Relaxed structures: P63/mmc AuSn(0001) on P42/nmc ZrO2(101)

3 cells of AuSn(0001) on 2 of ZrO2(101), with [01-10] along [010]; the film is strained by −2.7% and −4.2% in the plane and +4.6% along its normal. The learned potential PET-MAD placed the film on the substrate, for up to three pairs of terminations. DFT then relaxed up to 6 Å on each side of the interface, with the rest of the substrate held and the rest of the film rigid, and the same atoms of each slab alone.

The strained slab of P63/mmc AuSn(0001) alone (15 Au and 15 Sn atoms), relaxed in r2SCAN+rVV10:
30
Lattice="-7.1917 0 0 -3.5958 -6.3232 0 0 0 26.88" pbc="T T F"
Sn -3.024 -4.709 6.944
Sn -6.623 -2.604 6.945
Sn -3.026 -0.494 6.944
Au -5.437 -4.715 8.303
Au -1.843 -2.605 8.304
Au -5.439 -0.499 8.301
Sn -7.852 -4.716 9.761
Sn -4.257 -2.607 9.763
Sn -0.66 -0.5 9.764
Au -5.444 -4.708 11.256
Au -1.848 -2.601 11.256
Au -5.444 -0.493 11.256
Sn -3.031 -4.712 12.7
Sn -6.627 -2.604 12.7
Sn -3.031 -0.496 12.7
Au -5.447 -4.712 14.162
Au -1.851 -2.604 14.162
Au -5.447 -0.496 14.162
Sn -7.858 -4.708 15.626
Sn -4.262 -2.6 15.626
Sn -0.666 -0.492 15.626
Au -5.441 -4.706 17.076
Au -1.845 -2.598 17.076
Au -5.441 -0.49 17.076
Sn -3.036 -4.707 18.72
Sn -6.631 -2.6 18.72
Sn -3.035 -0.492 18.72
Au -5.452 -4.708 20.017
Au -1.856 -2.6 20.017
Au -5.452 -0.492 20.017

The interface (15 Au, 56 O, 15 Sn and 28 Zr atoms), relaxed in r2SCAN+rVV10:
114
Lattice="-7.1917 0 0 -3.5958 -6.3232 0 0 0 48" pbc="T T F"
O -5.413 -0.567 6.561
O -1.818 -0.567 6.561
O -7.19 -4.065 6.777
O -3.594 -4.065 6.777
Zr -8.994 -5.008 7.39
Zr -5.399 -5.008 7.39
Zr -7.173 -1.747 7.507
Zr -3.577 -1.747 7.507
O -5.387 -2.622 8.079
O -1.791 -2.622 8.079
O -7.2 -6.211 8.338
O -3.604 -6.211 8.338
O -8.995 -4.787 9.475
O -5.399 -4.787 9.475
O -7.187 -2.025 9.743
O -3.591 -2.025 9.743
Zr -5.392 -2.908 10.335
Zr -1.796 -2.908 10.335
Zr -7.19 -6.034 10.39
Zr -3.594 -6.034 10.39
O -5.393 -0.58 10.962
O -1.797 -0.58 10.962
O -7.193 -4.152 11.241
O -3.597 -4.152 11.241
O -5.394 -2.713 12.425
O -1.798 -2.713 12.425
O -7.192 -6.301 12.72
O -3.596 -6.301 12.72
Zr -7.192 -3.995 13.312
Zr -3.596 -3.995 13.312
Zr -5.394 -0.834 13.312
Zr -1.798 -0.834 13.312
O -8.99 -4.852 13.904
O -5.394 -4.852 13.904
O -7.192 -2.117 14.198
O -3.596 -2.117 14.198
O -5.394 -0.668 15.383
O -1.798 -0.668 15.383
O -7.192 -4.256 15.677
O -3.596 -4.256 15.677
Zr -8.99 -5.112 16.269
Zr -5.394 -5.112 16.269
Zr -7.192 -1.951 16.269
Zr -3.596 -1.951 16.269
O -5.394 -2.807 16.861
O -1.798 -2.807 16.861
O -7.192 -0.072 17.156
O -3.596 -0.072 17.156
O -8.99 -4.946 18.34
O -5.394 -4.946 18.34
O -7.192 -2.211 18.635
O -3.596 -2.211 18.635
Zr -7.192 -6.229 19.227
Zr -3.596 -6.229 19.227
Zr -5.394 -3.067 19.227
Zr -1.798 -3.067 19.227
O -5.394 -0.762 19.819
O -1.798 -0.762 19.819
O -7.192 -4.35 20.114
O -3.596 -4.35 20.114
O -5.403 -2.903 21.292
O -1.786 -2.91 21.306
O -7.201 -0.166 21.582
O -3.582 -0.15 21.594
Zr -1.796 -1.03 22.143
Zr -7.2 -4.191 22.208
Zr -3.588 -4.187 22.173
Zr -5.388 -1.012 22.199
O -9.005 -5.058 22.741
O -5.375 -5.028 22.825
O -3.624 -2.305 23.042
O -7.158 -2.29 23.079
O -1.839 -0.884 24.192
O -5.334 -0.817 24.262
O -7.219 -4.523 24.51
O -3.571 -4.407 24.534
Zr -5.376 -5.335 25.052
Zr -3.576 -2.163 25.091
Zr -7.208 -2.073 25.124
Zr -9.024 -5.293 25.225
O -5.413 -2.991 25.722
O -1.767 -3.01 25.722
O -7.246 -0.223 25.946
O -3.507 -0.275 26.029
Au -5.18 -4.217 27.847
Sn -6.95 -6.239 28.101
Au -9.341 -5.142 28.218
Au -3.111 -2.478 28.724
Sn -7.57 -2.648 29.755
Sn -4.058 -4.671 30.245
Au -6.211 -0.543 30.943
Au -6.492 -4.637 31.386
Au -2.669 -2.525 31.486
Sn -8.826 -4.764 32.77
Sn -5.263 -2.41 32.769
Sn -1.579 -0.388 32.813
Au -6.443 -4.585 34.291
Au -2.847 -2.477 34.291
Au -6.443 -0.369 34.291
Sn -4.027 -4.584 35.752
Sn -7.623 -2.476 35.752
Sn -4.027 -0.369 35.752
Au -6.444 -4.583 37.215
Au -2.848 -2.475 37.215
Au -6.444 -0.367 37.215
Sn -8.858 -4.582 38.701
Sn -5.262 -2.474 38.701
Sn -1.666 -0.367 38.701
Au -6.44 -4.579 40.211
Au -2.844 -2.471 40.211
Au -6.44 -0.364 40.211
Sn -4.026 -4.581 41.585
Sn -7.622 -2.473 41.585
Sn -4.026 -0.365 41.585

The strained slab of P63/mmc AuSn(0001) alone (15 Au and 15 Sn atoms), relaxed in r2SCAN+rVV10:
30
Lattice="-7.1917 0 0 -3.5958 -6.3232 0 0 0 26.88" pbc="T T F"
Sn -6.379 -5.087 6.786
Au -4.236 -3.199 7.508
Au -1.976 -1.244 7.701
Au -8.781 -4.052 7.939
Sn -6.633 -2.24 8.25
Au -4.57 -0.396 8.647
Sn -3.835 -5.577 8.831
Au -6.616 -4.641 9.855
Au -3.046 -2.459 10
Sn -9.102 -4.735 11.297
Sn -5.553 -2.446 11.29
Sn -1.776 -0.38 11.345
Au -6.661 -4.645 12.768
Au -3.065 -2.537 12.768
Au -6.661 -0.429 12.768
Sn -4.245 -4.644 14.229
Sn -7.841 -2.537 14.229
Sn -4.245 -0.429 14.229
Au -6.662 -4.643 15.691
Au -3.066 -2.535 15.691
Au -6.662 -0.427 15.691
Sn -9.076 -4.642 17.178
Sn -5.48 -2.535 17.178
Sn -1.884 -0.427 17.178
Au -6.658 -4.639 18.688
Au -3.062 -2.532 18.688
Au -6.658 -0.424 18.688
Sn -4.244 -4.641 20.061
Sn -7.84 -2.533 20.061
Sn -4.244 -0.425 20.061
